Relaxed structures from a DFT study of the reaction O-H* + SiMe3(NMe2) → O-SiMe3* + HNMe2 (first ligand exchange) on 4H-SiC(0001), with one OH on each top Si atom

They can include metastable forms and reference structures, such as a clean host or a free molecule. Learned potentials proposed many of the starting structures, and made any amorphous part.

A slab (C53H39NO12Si49), relaxed in r2SCAN+rVV10 with the first 36 atoms held:
154
Lattice="10.6518 0 0 -5.3259 9.2248 0 0 0 30" pbc="T T F"
H 0 0 6
H 5.326 0 6
H 2.663 1.538 6
H 7.989 1.538 6
H 0 3.075 6
H 5.326 3.075 6
H -2.663 4.613 6
H 2.663 4.613 6
H 0 6.15 6
H 5.326 6.15 6
H -2.663 7.688 6
H 2.663 7.688 6
C 0 0 7.098
C 5.326 0 7.098
C 2.663 1.537 7.098
C 7.989 1.537 7.098
C 0 3.075 7.098
C 5.326 3.075 7.098
C -2.663 4.612 7.098
C 2.663 4.612 7.098
C 0 6.15 7.098
C 5.326 6.15 7.098
C -2.663 7.687 7.098
C 2.663 7.687 7.098
Si 3.551 0 7.729
Si 8.877 0 7.729
Si 0.888 1.537 7.729
Si 6.214 1.537 7.729
Si -1.775 3.075 7.729
Si 3.551 3.075 7.729
Si 0.888 4.612 7.729
Si 6.213 4.612 7.729
Si -1.775 6.15 7.729
Si 3.551 6.15 7.729
Si -4.438 7.687 7.729
Si 0.888 7.687 7.729
C 3.55 0.001 9.616
C 8.877 0.001 9.617
C 0.887 1.536 9.617
C 6.214 1.537 9.616
C -1.775 3.077 9.617
C 3.551 3.076 9.616
C 0.888 4.61 9.616
C 6.213 4.612 9.617
C -1.776 6.151 9.616
C 3.551 6.151 9.617
C -4.439 7.686 9.617
C 0.888 7.686 9.616
Si 2.663 1.539 10.245
Si 7.99 1.54 10.246
Si 0 3.073 10.247
Si 5.326 3.074 10.245
Si -2.663 4.615 10.246
Si 2.663 4.613 10.245
Si 0 6.148 10.244
Si 5.326 6.149 10.247
Si -2.663 7.689 10.246
Si 2.664 7.689 10.246
Si 0 9.223 10.244
Si 5.326 9.223 10.247
C 2.663 1.542 12.128
C 7.991 1.543 12.13
C -0.001 3.069 12.131
C 5.327 3.071 12.128
C -2.663 4.618 12.129
C 2.664 4.616 12.127
C 0 6.144 12.125
C 5.326 6.146 12.132
C -2.663 7.692 12.129
C 2.664 7.692 12.129
C 0 9.221 12.125
C 5.326 9.22 12.131
Si 1.775 0.008 12.765
Si 7.101 0.008 12.761
Si 4.439 1.531 12.76
Si 9.765 1.529 12.769
Si 1.775 3.081 12.763
Si 7.102 3.082 12.763
Si -0.888 4.606 12.762
Si 4.438 4.606 12.764
Si -3.551 6.158 12.765
Si 1.775 6.155 12.759
Si -0.886 7.681 12.759
Si 4.438 7.682 12.768
C 7.106 0.02 14.65
C 1.779 6.164 14.646
C -0.879 7.67 14.648
C 1.779 0.019 14.654
C 4.445 1.521 14.65
C 9.771 1.516 14.666
C 1.78 3.092 14.656
C 7.107 3.094 14.655
C -0.883 4.595 14.655
C 4.444 4.595 14.657
C -3.545 6.17 14.66
C 4.441 7.671 14.665
Si 2.677 1.559 15.26
Si 8.001 1.558 15.264
Si 0.012 3.056 15.265
Si 5.339 3.055 15.262
Si -2.651 4.634 15.264
Si 2.674 4.633 15.261
Si 0.013 6.13 15.259
Si 5.337 6.131 15.267
Si -2.646 7.713 15.257
Si 2.667 7.706 15.257
Si 0.013 9.206 15.257
Si 5.337 9.199 15.288
O 2.802 1.65 16.908
O 8.097 1.644 16.913
O 0.109 2.99 16.916
O 5.441 2.972 16.912
O -2.545 4.711 16.915
O 2.767 4.712 16.912
O 5.435 6.05 16.917
O 0.11 6.056 16.911
O -2.532 7.815 16.905
O 2.714 7.769 16.9
O -5.142 9.13 16.925
O 0.108 9.126 16.909
H 7.295 2.015 17.314
H 2.03 2.061 17.327
H -0.697 2.631 17.321
H 4.643 2.59 17.311
H 1.966 5.09 17.311
H 7.304 5.067 17.327
H -0.688 5.679 17.315
H 4.623 5.706 17.324
H 1.902 8.149 17.273
H -3.309 8.253 17.292
H -0.693 8.743 17.303
H 4.818 8.764 17.51
H 0.897 1.216 18.87
H -3.858 6.922 18.95
H 2.923 6.829 19.117
H 2.434 9.206 19.163
H 8.989 1.12 19.698
H 4.486 6.239 19.686
N 4.277 8.332 19.678
C 3.717 6.996 19.848
C 8.578 0.125 19.875
C 1.096 1.074 19.933
C -3.686 7.236 19.981
H 2.173 1.168 20.093
H -2.642 7.546 20.066
H 0.611 1.883 20.483
Si -4.841 8.62 20.478
H 6.831 6.362 20.622
H 8.145 0.101 20.889
H 3.292 6.841 20.853
C 5.626 8.614 22.344
H 10.278 0.178 22.686
H 5.235 7.66 22.706
H -4.06 8.776 22.83

A slab (C53H39NO12Si49), relaxed in r2SCAN+rVV10 with the first 36 atoms held:
154
Lattice="10.6518 0 0 -5.3259 9.2248 0 0 0 30" pbc="T T F"
H 0 0 6
H 5.326 0 6
H 2.663 1.538 6
H 7.989 1.538 6
H 0 3.075 6
H 5.326 3.075 6
H -2.663 4.613 6
H 2.663 4.613 6
H 0 6.15 6
H 5.326 6.15 6
H -2.663 7.688 6
H 2.663 7.688 6
C 0 0 7.098
C 5.326 0 7.098
C 2.663 1.537 7.098
C 7.989 1.537 7.098
C 0 3.075 7.098
C 5.326 3.075 7.098
C -2.663 4.612 7.098
C 2.663 4.612 7.098
C 0 6.15 7.098
C 5.326 6.15 7.098
C -2.663 7.687 7.098
C 2.663 7.687 7.098
Si 3.551 0 7.729
Si 8.877 0 7.729
Si 0.888 1.537 7.729
Si 6.214 1.537 7.729
Si -1.775 3.075 7.729
Si 3.551 3.075 7.729
Si 0.888 4.612 7.729
Si 6.213 4.612 7.729
Si -1.775 6.15 7.729
Si 3.551 6.15 7.729
Si -4.438 7.687 7.729
Si 0.888 7.687 7.729
C 3.551 0.001 9.616
C 8.877 0.001 9.617
C 0.888 1.536 9.617
C 6.214 1.536 9.617
C -1.775 3.076 9.617
C 3.551 3.076 9.616
C 0.887 4.611 9.617
C 6.214 4.611 9.616
C -1.775 6.151 9.616
C 3.551 6.151 9.616
C -4.438 7.686 9.617
C 0.888 7.686 9.617
Si 2.663 1.539 10.246
Si 7.99 1.539 10.247
Si 0 3.073 10.247
Si 5.326 3.073 10.245
Si -2.663 4.614 10.245
Si 2.663 4.614 10.245
Si 0 6.148 10.246
Si 5.326 6.149 10.246
Si -2.663 7.689 10.245
Si 2.663 7.689 10.246
Si -5.326 9.224 10.247
Si 0 9.223 10.246
C 2.664 1.543 12.128
C 7.99 1.542 12.131
C -0.001 3.069 12.131
C 5.326 3.07 12.127
C -2.662 4.617 12.128
C 2.663 4.617 12.127
C 0 6.145 12.129
C 5.326 6.146 12.129
C -2.662 7.692 12.128
C 2.663 7.692 12.129
C 0 9.22 12.128
C 5.327 9.221 12.13
Si 1.776 0.007 12.764
Si 7.101 0.006 12.764
Si 4.439 1.531 12.762
Si 9.766 1.529 12.77
Si 1.775 3.082 12.763
Si 7.101 3.082 12.763
Si -0.888 4.605 12.765
Si 4.438 4.605 12.761
Si -3.55 6.157 12.762
Si 1.775 6.156 12.763
Si -0.887 7.681 12.764
Si 4.439 7.683 12.765
C 1.782 0.018 14.653
C 7.106 0.017 14.655
C 4.445 1.521 14.653
C 9.771 1.516 14.667
C 1.78 3.093 14.655
C 7.106 3.093 14.654
C -0.883 4.594 14.658
C 4.442 4.594 14.651
C -3.545 6.167 14.652
C 1.78 6.166 14.653
C -0.882 7.67 14.656
C 4.443 7.672 14.657
Si 2.676 1.558 15.259
Si 7.998 1.557 15.265
Si 0.013 3.054 15.269
Si 5.338 3.056 15.263
Si -2.652 4.633 15.263
Si 2.675 4.633 15.263
Si 0.013 6.13 15.265
Si 5.336 6.13 15.253
Si -2.651 7.707 15.263
Si 2.673 7.707 15.266
Si -5.311 9.198 15.28
Si 0.012 9.205 15.266
O 8.083 1.641 16.912
O 2.787 1.651 16.907
O 0.128 2.985 16.918
O 5.437 2.984 16.913
O -2.553 4.714 16.913
O 2.775 4.716 16.914
O 0.115 6.055 16.914
O 5.432 6.059 16.9
O -2.554 7.778 16.914
O 2.762 7.77 16.91
O -5.149 9.124 16.921
O 0.111 9.132 16.916
H 1.997 2.039 17.316
H 7.287 2.024 17.315
H -0.67 2.637 17.346
H 4.641 2.605 17.318
H 1.974 5.092 17.313
H 7.304 5.091 17.321
H -0.685 5.686 17.322
H 4.622 5.708 17.306
H -3.365 8.14 17.309
H 1.974 8.158 17.32
H -0.691 8.77 17.326
H 4.854 8.619 17.437
H 9.266 1.184 18.939
H 1.939 0.454 18.98
H 3.469 6.416 19.277
H 5.775 5.803 19.366
H -3.641 7.005 19.733
N 5.031 7.713 19.827
H 2.947 7.997 19.849
C 9.462 1.271 20.01
C 6.015 6.654 20.01
C 3.679 7.203 20.01
C 1.8 0.526 20.06
H -0.83 2.283 20.212
H 1.987 1.564 20.349
H 8.509 1.158 20.531
H -2.757 9.141 20.541
Si 0.078 0.024 20.578
H 6.056 6.28 21.046
H 3.513 6.777 21.013
C 5.349 9.138 22.451
H -4.573 8.422 22.836
H 4.362 8.831 22.806
H 0.246 0.882 22.905

A slab (C53H39NO12Si49), relaxed in r2SCAN+rVV10 with the first 36 atoms held:
154
Lattice="10.6518 0 0 -5.3259 9.2248 0 0 0 30" pbc="T T F"
H 0 0 6
H 5.326 0 6
H 2.663 1.538 6
H 7.989 1.538 6
H 0 3.075 6
H 5.326 3.075 6
H -2.663 4.613 6
H 2.663 4.613 6
H 0 6.15 6
H 5.326 6.15 6
H -2.663 7.688 6
H 2.663 7.688 6
C 0 0 7.098
C 5.326 0 7.098
C 2.663 1.537 7.098
C 7.989 1.537 7.098
C 0 3.075 7.098
C 5.326 3.075 7.098
C -2.663 4.612 7.098
C 2.663 4.612 7.098
C 0 6.15 7.098
C 5.326 6.15 7.098
C -2.663 7.687 7.098
C 2.663 7.687 7.098
Si 3.551 0 7.729
Si 8.877 0 7.729
Si 0.888 1.537 7.729
Si 6.214 1.537 7.729
Si -1.775 3.075 7.729
Si 3.551 3.075 7.729
Si 0.888 4.612 7.729
Si 6.213 4.612 7.729
Si -1.775 6.15 7.729
Si 3.551 6.15 7.729
Si -4.438 7.687 7.729
Si 0.888 7.687 7.729
C 3.551 0 9.616
C 8.876 0.002 9.617
C 0.888 1.536 9.616
C 6.214 1.536 9.617
C -1.776 3.076 9.617
C 3.552 3.076 9.617
C 0.888 4.611 9.615
C 6.213 4.611 9.617
C -1.776 6.149 9.617
C 3.551 6.152 9.616
C -4.438 7.686 9.616
C 0.888 7.686 9.616
Si 2.664 1.539 10.244
Si 7.988 1.54 10.248
Si 0 3.074 10.244
Si 5.328 3.073 10.248
Si 2.663 4.614 10.243
Si 7.988 4.612 10.249
Si 0 6.148 10.244
Si 5.326 6.149 10.245
Si -2.663 7.688 10.245
Si 2.663 7.69 10.246
Si 0.001 9.223 10.247
Si 5.326 9.223 10.245
C 2.663 1.541 12.126
C 7.989 1.543 12.133
C 0 3.071 12.126
C 5.328 3.07 12.134
C 2.663 4.617 12.124
C 7.987 4.614 12.135
C -0.001 6.145 12.126
C 5.326 6.147 12.127
C -2.663 7.691 12.128
C 2.662 7.693 12.13
C 0.002 9.22 12.13
C 5.326 9.22 12.128
Si 1.776 0.006 12.76
Si 7.103 0.01 12.77
Si 4.438 1.53 12.764
Si 9.765 1.532 12.763
Si 1.776 3.081 12.758
Si 7.102 3.077 12.78
Si -0.888 4.606 12.762
Si 4.438 4.608 12.76
Si -3.551 6.156 12.765
Si 1.775 6.155 12.759
Si -0.887 7.68 12.761
Si 4.438 7.681 12.763
C 9.771 1.522 14.649
C 1.784 3.092 14.647
C 4.443 4.599 14.646
C 1.779 6.164 14.649
C 1.781 0.015 14.651
C 7.108 0.019 14.665
C 4.441 1.518 14.654
C 7.107 3.084 14.686
C -0.882 4.595 14.652
C -3.545 6.166 14.657
C -0.882 7.669 14.652
C 4.442 7.67 14.657
Si 8.01 1.55 15.306
Si 2.672 1.556 15.259
Si 0.015 3.055 15.253
Si 5.328 3.057 15.27
Si -2.648 4.631 15.271
Si 2.676 4.631 15.256
Si 0.012 6.129 15.26
Si 5.337 6.128 15.263
Si -2.65 7.706 15.261
Si 2.672 7.702 15.259
Si -5.313 9.207 15.256
Si 0.012 9.204 15.258
O 2.756 1.636 16.912
O 8.261 1.58 16.923
O 0.114 2.982 16.902
O 5.335 3.008 16.914
O -2.529 4.734 16.918
O 2.769 4.704 16.907
O 5.432 6.044 16.914
O 0.111 6.054 16.911
O -2.548 7.792 16.912
O 2.746 7.761 16.912
O -5.194 9.104 16.907
O 0.114 9.11 16.907
H 1.956 2.022 17.304
H -0.685 2.578 17.284
H 4.501 2.656 17.267
H 1.969 5.079 17.308
H 7.322 5.1 17.325
H 4.643 5.64 17.309
H -0.69 5.672 17.307
H 1.921 8.103 17.295
H -3.348 8.171 17.311
H -0.692 8.747 17.309
H 4.647 8.756 17.309
H 7.631 1.587 17.688
H -0.214 1.234 18.931
H 6.359 3.512 18.957
H 5.158 1.447 19.069
H 3.203 8.022 19.261
H 8.05 3.603 19.445
N 7.195 1.675 19.537
C 7.092 3.134 19.672
H 0.615 9.207 19.652
C 5.887 1.064 19.785
H -0.485 2.739 19.816
C -0.502 1.65 19.897
C 3.174 8.344 20.303
Si 8.514 0.976 20.487
H 0.273 1.369 20.616
H 6.782 3.436 20.683
H 5.514 1.275 20.799
H 2.306 7.883 20.778
H 4.063 7.938 20.794
C 8.29 1.409 22.298
H 8.402 2.481 22.477
H 7.307 1.11 22.669
H 9.039 0.897 22.907

A slab (C53H39NO12Si49), relaxed in r2SCAN+rVV10 with the first 36 atoms held:
154
Lattice="10.6518 0 0 -5.3259 9.2248 0 0 0 30" pbc="T T F"
H 0 0 6
H 5.326 0 6
H 2.663 1.538 6
H 7.989 1.538 6
H 0 3.075 6
H 5.326 3.075 6
H -2.663 4.613 6
H 2.663 4.613 6
H 0 6.15 6
H 5.326 6.15 6
H -2.663 7.688 6
H 2.663 7.688 6
C 0 0 7.098
C 5.326 0 7.098
C 2.663 1.537 7.098
C 7.989 1.537 7.098
C 0 3.075 7.098
C 5.326 3.075 7.098
C -2.663 4.612 7.098
C 2.663 4.612 7.098
C 0 6.15 7.098
C 5.326 6.15 7.098
C -2.663 7.687 7.098
C 2.663 7.687 7.098
Si 3.551 0 7.729
Si 8.876 0 7.729
Si 0.888 1.537 7.729
Si 6.214 1.537 7.729
Si -1.775 3.075 7.729
Si 3.551 3.075 7.729
Si 0.888 4.612 7.729
Si 6.214 4.612 7.729
Si -1.775 6.15 7.729
Si 3.551 6.15 7.729
Si -4.438 7.687 7.729
Si 0.888 7.687 7.729
C 3.551 0.001 9.616
C 8.877 0.001 9.618
C 0.887 1.536 9.617
C 6.215 1.537 9.617
C -1.775 3.076 9.617
C 3.551 3.076 9.616
C 0.887 4.61 9.617
C 6.213 4.613 9.617
C -1.775 6.151 9.616
C 3.551 6.151 9.617
C -4.438 7.687 9.617
C 0.889 7.686 9.617
Si 2.663 1.539 10.245
Si 7.99 1.539 10.248
Si 0 3.072 10.247
Si 5.326 3.074 10.245
Si -2.663 4.614 10.245
Si 2.663 4.613 10.244
Si 0 6.148 10.244
Si 5.325 6.15 10.248
Si -2.663 7.689 10.245
Si 2.665 7.689 10.249
Si 0.001 9.223 10.245
Si 5.325 9.223 10.249
C 2.663 1.541 12.128
C 7.991 1.541 12.132
C -0.001 3.069 12.132
C 5.327 3.071 12.126
C -2.663 4.617 12.127
C 2.663 4.616 12.126
C 0 6.145 12.126
C 5.325 6.148 12.134
C -2.662 7.691 12.127
C 2.666 7.692 12.133
C 0.001 9.22 12.127
C 5.326 9.221 12.133
Si 1.776 0.005 12.765
Si 7.101 0.006 12.765
Si 4.44 1.531 12.759
Si 9.766 1.528 12.773
Si 1.776 3.081 12.762
Si 7.102 3.082 12.762
Si -0.888 4.607 12.761
Si 4.438 4.606 12.762
Si -3.55 6.156 12.763
Si 1.776 6.155 12.761
Si -0.887 7.681 12.76
Si 4.44 7.685 12.778
C 4.446 1.522 14.649
C 1.78 6.164 14.648
C 1.782 0.016 14.652
C 7.105 0.016 14.656
C 9.77 1.521 14.672
C 1.78 3.092 14.653
C 7.107 3.094 14.652
C -0.883 4.599 14.652
C 4.442 4.595 14.652
C -3.544 6.167 14.655
C -0.881 7.671 14.651
C 4.446 7.679 14.68
Si 2.678 1.557 15.255
Si 7.997 1.556 15.261
Si 0.013 3.062 15.261
Si 5.338 3.057 15.259
Si -2.65 4.633 15.261
Si 2.674 4.633 15.261
Si 0.014 6.133 15.259
Si 5.338 6.13 15.262
Si -2.649 7.708 15.26
Si 2.67 7.703 15.273
Si -5.306 9.214 15.307
Si 0.011 9.207 15.261
O 8.071 1.641 16.912
O 2.801 1.663 16.903
O 0.116 3.016 16.912
O 5.442 2.97 16.909
O -2.544 4.705 16.913
O 2.774 4.712 16.912
O 5.447 6.018 16.907
O 0.106 6.065 16.91
O 2.715 7.743 16.915
O -2.559 7.789 16.911
O 0.095 9.133 16.913
O -5.064 9.184 16.929
H 2 2.031 17.308
H 7.256 2.012 17.289
H 4.641 2.596 17.31
H -0.706 2.721 17.332
H 1.988 5.117 17.311
H 7.305 5.066 17.321
H -0.696 5.692 17.311
H 4.637 5.671 17.313
H 1.903 8.104 17.303
H -3.358 8.203 17.283
H -0.706 8.755 17.309
H 10.267 0.036 17.669
H 2.267 0.457 18.989
H 5.958 6.866 18.954
H 7.777 0.18 19.106
H 8.965 2.208 19.124
N 9.815 0.34 19.582
H 0.03 2.264 19.554
H 3.211 7.888 19.591
C -0.923 1.787 19.784
C 3.173 8.958 19.795
C 5.882 6.999 20.034
C 2.081 0.423 20.064
H 2.131 1.445 20.447
H 5.013 6.437 20.384
H 6.766 6.549 20.494
Si -4.852 8.801 20.49
H -2.419 9.095 20.52
H 9.448 2.054 20.815
H 2.8 9.114 20.82
C -5.155 8.968 22.333
H 0.126 0.788 22.649
H 4.565 8.486 22.637
H -4.346 8.493 22.895

A slab (C51H32O12Si49), relaxed in r2SCAN+rVV10 with the first 36 atoms held:
144
Lattice="10.6518 0 0 -5.3259 9.2248 0 0 0 30" pbc="T T F"
H 0 0 6
H 5.326 0 6
H 2.663 1.538 6
H 7.989 1.538 6
H 0 3.075 6
H 5.326 3.075 6
H -2.663 4.613 6
H 2.663 4.613 6
H 0 6.15 6
H 5.326 6.15 6
H -2.663 7.688 6
H 2.663 7.688 6
C 0 0 7.098
C 5.326 0 7.098
C 2.663 1.537 7.098
C 7.989 1.537 7.098
C 0 3.075 7.098
C 5.326 3.075 7.098
C -2.663 4.612 7.098
C 2.663 4.612 7.098
C 0 6.15 7.098
C 5.326 6.15 7.098
C -2.663 7.687 7.098
C 2.663 7.687 7.098
Si 3.551 0 7.729
Si 8.877 0 7.729
Si 0.888 1.537 7.729
Si 6.214 1.537 7.729
Si -1.775 3.075 7.729
Si 3.551 3.075 7.729
Si 0.888 4.612 7.729
Si 6.213 4.612 7.729
Si -1.775 6.15 7.729
Si 3.551 6.15 7.729
Si -4.438 7.687 7.729
Si 0.888 7.687 7.729
C 3.551 0.001 9.616
C 8.878 0.002 9.618
C 0.887 1.535 9.618
C 6.216 1.538 9.616
C -1.775 3.077 9.616
C 3.551 3.073 9.616
C 0.888 4.609 9.615
C 6.212 4.613 9.617
C -1.777 6.152 9.615
C 3.551 6.151 9.616
C 0.89 7.687 9.616
C 6.212 7.687 9.618
Si 5.327 0 10.242
Si 2.662 1.536 10.247
Si 7.991 1.54 10.247
Si -0.001 3.071 10.247
Si 5.326 3.074 10.245
Si -2.664 4.615 10.243
Si 2.664 4.612 10.242
Si 0 6.148 10.239
Si 5.324 6.151 10.249
Si -2.665 7.69 10.247
Si 2.666 7.689 10.248
Si 5.325 9.223 10.252
C 2.661 1.537 12.132
C 7.993 1.542 12.131
C -0.001 3.068 12.132
C 5.326 3.071 12.128
C -2.665 4.617 12.124
C 2.666 4.614 12.122
C 0 6.145 12.116
C 5.324 6.151 12.136
C -2.665 7.694 12.131
C 2.667 7.692 12.133
C 0.002 9.223 12.121
C 5.325 9.22 12.14
Si -0.883 7.683 12.748
Si 1.769 0.005 12.781
Si 7.101 0.008 12.76
Si 4.437 1.531 12.76
Si 9.766 1.527 12.78
Si 1.778 3.08 12.759
Si 7.101 3.08 12.761
Si -0.89 4.609 12.752
Si 4.439 4.608 12.763
Si -3.551 6.155 12.761
Si 1.775 6.152 12.75
Si 4.441 7.688 12.788
C 7.105 0.02 14.646
C 1.785 3.091 14.647
C -0.887 4.602 14.639
C 1.777 6.157 14.629
C -0.873 7.674 14.63
C 1.771 0.012 14.685
C 4.441 1.522 14.651
C 9.771 1.521 14.683
C 7.105 3.091 14.651
C 4.446 4.599 14.656
C -3.544 6.165 14.653
C 4.444 7.682 14.698
Si 0.014 3.071 15.242
Si 0.014 6.133 15.245
Si -2.636 7.7 15.241
Si 2.674 1.558 15.266
Si 7.995 1.555 15.271
Si 5.337 3.056 15.259
Si -2.65 4.628 15.255
Si 2.674 4.635 15.255
Si 5.341 6.133 15.271
Si 2.654 7.699 15.258
Si 0.012 9.207 15.251
Si 5.328 9.215 15.359
O 8.056 1.629 16.919
O 2.77 1.665 16.919
O 5.435 2.977 16.91
O 0.145 3.056 16.886
O -2.54 4.685 16.907
O 2.771 4.716 16.906
O 5.472 6.042 16.921
O 0.108 6.07 16.894
O -2.442 7.73 16.88
O 2.628 7.707 16.89
O 0.088 9.131 16.904
O -5.265 9.194 16.995
H 7.241 1.989 17.303
H 2.02 2.155 17.293
H 4.639 2.589 17.31
H -0.669 2.806 17.343
H 7.298 5.014 17.32
H 1.997 5.15 17.3
H -0.698 5.716 17.3
H 4.671 5.677 17.33
H 1.822 8.101 17.26
H -0.695 8.699 17.283
H -3.215 7.992 17.394
Si 5.259 9.183 18.653
H 3.876 7.114 18.995
H 9.398 2.119 19.108
H -2.907 9.123 19.095
H 0.502 2.352 19.24
H -3.605 7.492 19.246
H 2.927 8.577 19.245
C -0.315 1.651 19.409
C 3.91 8.13 19.382
C -3.79 8.558 19.403
H -0.382 1.485 20.489
H 4.109 8.083 20.458
H -3.894 8.693 20.483

A slab (C51H32O12Si49), relaxed in r2SCAN+rVV10 with the first 36 atoms held:
144
Lattice="10.6518 0 0 -5.3259 9.2248 0 0 0 30" pbc="T T F"
H 0 0 6
H 5.326 0 6
H 2.663 1.538 6
H 7.989 1.538 6
H 0 3.075 6
H 5.326 3.075 6
H -2.663 4.613 6
H 2.663 4.613 6
H 0 6.15 6
H 5.326 6.15 6
H -2.663 7.688 6
H 2.663 7.688 6
C 0 0 7.098
C 5.326 0 7.098
C 2.663 1.537 7.098
C 7.989 1.537 7.098
C 0 3.075 7.098
C 5.326 3.075 7.098
C -2.663 4.612 7.098
C 2.663 4.612 7.098
C 0 6.15 7.098
C 5.326 6.15 7.098
C -2.663 7.687 7.098
C 2.663 7.687 7.098
Si 3.551 0 7.729
Si 8.877 0 7.729
Si 0.888 1.537 7.729
Si 6.214 1.537 7.729
Si -1.775 3.075 7.729
Si 3.551 3.075 7.729
Si 0.888 4.612 7.729
Si 6.213 4.612 7.729
Si -1.775 6.15 7.729
Si 3.551 6.15 7.729
Si -4.438 7.687 7.729
Si 0.888 7.687 7.729
C 3.551 0.002 9.616
C 8.878 0.001 9.618
C 0.886 1.535 9.618
C 6.215 1.537 9.616
C -1.775 3.076 9.616
C 3.549 3.074 9.616
C 0.886 4.61 9.616
C 6.212 4.614 9.616
C -1.775 6.153 9.616
C 3.55 6.15 9.617
C -4.439 7.687 9.618
C 0.89 7.686 9.617
Si 2.661 1.537 10.248
Si 7.991 1.539 10.247
Si -0.001 3.072 10.247
Si 5.325 3.074 10.24
Si -2.662 4.615 10.241
Si 2.662 4.613 10.243
Si 0 6.148 10.243
Si 5.324 6.151 10.249
Si -2.664 7.691 10.246
Si 2.666 7.689 10.249
Si 0.002 9.223 10.242
Si 5.326 9.222 10.251
C 2.66 1.539 12.134
C 7.992 1.541 12.131
C -0.001 3.068 12.132
C 5.325 3.071 12.119
C -2.662 4.619 12.12
C 2.661 4.615 12.125
C 0.001 6.146 12.125
C 5.324 6.15 12.135
C -2.664 7.695 12.13
C 2.668 7.691 12.135
C 0.002 9.22 12.122
C 5.326 9.22 12.139
Si 7.1 3.084 12.75
Si 1.77 0.005 12.78
Si 7.102 0.005 12.762
Si 4.44 1.531 12.753
Si 9.767 1.527 12.777
Si 1.774 3.082 12.763
Si -0.887 4.607 12.758
Si 4.436 4.605 12.756
Si -3.548 6.156 12.756
Si 1.776 6.156 12.761
Si -0.886 7.682 12.757
Si 4.44 7.688 12.788
C 4.448 1.521 14.639
C 7.102 3.099 14.632
C -0.882 4.598 14.648
C 4.44 4.595 14.644
C -3.54 6.166 14.643
C 1.78 6.164 14.647
C -0.879 7.674 14.646
C 1.772 0.013 14.685
C 7.107 0.015 14.65
C 9.771 1.519 14.676
C 1.779 3.092 14.656
C 4.447 7.68 14.7
Si 7.99 1.564 15.244
Si 5.338 3.058 15.247
Si -2.65 4.629 15.25
Si 5.344 6.122 15.248
Si 2.683 1.56 15.251
Si 0.01 3.062 15.263
Si 2.674 4.634 15.26
Si 0.013 6.132 15.256
Si -2.643 7.7 15.254
Si 2.664 7.704 15.284
Si 0.013 9.209 15.254
Si 5.329 9.216 15.356
O 2.838 1.67 16.892
O 8.048 1.679 16.881
O 0.1 3.009 16.916
O 5.442 2.977 16.897
O -2.547 4.69 16.901
O 2.778 4.714 16.91
O 5.501 5.997 16.885
O 0.108 6.062 16.906
O -2.495 7.734 16.907
O 2.674 7.74 16.928
O 0.098 9.137 16.906
O -5.255 9.196 16.994
H 7.238 2.05 17.267
H 2.07 2.064 17.329
H 4.648 2.586 17.295
H -0.745 2.75 17.315
H 7.284 5.018 17.303
H 2.001 5.135 17.311
H -0.697 5.703 17.311
H 4.704 5.665 17.325
H 1.856 8.111 17.295
H -0.698 8.748 17.303
H -3.312 7.955 17.369
Si 5.237 9.211 18.654
H 2.378 0.383 19.045
H 4.235 6.976 19.038
H 8.153 0.475 19.072
H 6 6.861 19.136
H 9.089 1.968 19.177
H 1.445 1.868 19.265
C 1.43 0.784 19.405
C 9.108 0.897 19.378
C 5.14 7.49 19.365
H 1.383 0.609 20.484
H 9.207 0.771 20.462
H 5.088 7.602 20.452
